Relaxed structures: Fm-3m SrF2(111) on Fm-3m PbS(111)

2 cells of SrF2(111) on 2 of PbS(111), with [10-1] along [10-1]; the film is strained by +2.9% and +2.9% in the plane and −2.5% along its normal. The learned potential PET-MAD placed the film on the substrate, for up to three pairs of terminations. DFT then relaxed up to 6 Å on each side of the interface, with the rest of the substrate held and the rest of the film rigid, and the same atoms of each slab alone.

The interface (24 F, 14 Pb, 14 S and 12 Sr atoms), relaxed in r2SCAN+rVV10:
64
Lattice="4.2033 0 0 0 7.2804 0 0 0 57.6" pbc="T T F"
Pb 2.106 6.238 7.295
S 0.001 5.035 8.607
S 2.097 1.086 8.814
Pb 4.2 0.047 10.447
Pb 2.106 3.638 10.453
S 0.001 2.513 12.12
S 2.101 5.988 12.216
Pb 2.102 1.213 13.899
Pb 0 4.854 13.899
S 0 0 15.615
S 2.102 3.64 15.615
Pb 0 2.427 17.331
Pb 2.102 6.067 17.331
S 2.102 1.213 19.047
S 0 4.854 19.047
Pb 0 0 20.763
Pb 2.102 3.64 20.763
S 0 2.427 22.479
S 2.102 6.067 22.479
Pb 2.102 1.213 24.195
Pb 0 4.854 24.195
S 2.102 3.702 25.896
S 0 7.241 25.929
Pb 2.102 6.078 27.585
Pb 0 2.336 27.663
S 2.101 1.277 29.334
S 4.203 4.807 29.378
Pb 2.101 3.558 30.637
F 4.203 2.411 32.506
F 2.101 5.976 32.68
Sr 2.1 1.104 33.257
Sr 4.202 4.828 33.349
F 2.101 3.542 34.094
F 4.202 7.254 34.081
F 2.1 1.141 35.733
F 4.202 4.8 35.768
Sr 2.1 3.568 36.537
Sr 4.201 7.228 36.538
F 4.202 2.365 37.314
F 2.1 6.006 37.314
F 2.101 3.576 39.006
F 4.202 7.216 39.006
Sr 4.202 2.363 39.786
Sr 2.1 6.003 39.786
F 2.1 1.152 40.566
F 4.202 4.792 40.566
F 4.202 2.362 42.258
F 2.101 6.003 42.258
Sr 2.1 1.15 43.038
Sr 4.202 4.79 43.038
F 2.1 3.579 43.818
F 4.202 7.219 43.818
F 2.101 1.149 45.51
F 4.202 4.789 45.51
Sr 2.095 3.577 46.291
Sr 4.196 7.217 46.291
F 4.202 2.365 47.077
F 2.1 6.005 47.077
F 2.102 3.578 48.74
F 0.001 7.218 48.74
Sr 4.202 2.368 49.523
Sr 2.1 6.008 49.523
F 2.103 1.154 50.272
F 0.002 4.794 50.272

The strained slab of Fm-3m SrF2(111) alone (24 F and 12 Sr atoms), relaxed in r2SCAN+rVV10:
36
Lattice="4.2033 0 0 0 7.2804 0 0 0 32" pbc="T T F"
F 4.202 2.369 7.141
F 2.101 6.008 7.14
Sr 2.098 1.158 7.89
Sr 4.202 4.799 7.889
F 2.101 3.585 8.673
F 4.202 7.226 8.674
F 2.099 1.16 10.335
F 4.2 4.802 10.336
Sr 2.097 3.589 11.122
Sr 4.197 7.23 11.124
F 4.201 2.374 11.902
F 2.099 6.014 11.902
F 2.1 3.585 13.595
F 4.201 7.225 13.595
Sr 4.201 2.372 14.374
Sr 2.099 6.012 14.374
F 2.099 1.161 15.154
F 4.201 4.801 15.154
F 4.201 2.371 16.847
F 2.1 6.011 16.847
Sr 2.099 1.159 17.626
Sr 4.201 4.799 17.626
F 2.099 3.588 18.406
F 4.201 7.228 18.406
F 2.1 1.158 20.099
F 4.201 4.798 20.099
Sr 2.094 3.586 20.879
Sr 4.195 7.226 20.879
F 4.201 2.374 21.666
F 2.099 6.014 21.666
F 2.102 3.587 23.329
F 0 7.227 23.329
Sr 4.201 2.376 24.112
Sr 2.1 6.017 24.112
F 2.102 1.162 24.86
F 0.001 4.803 24.86
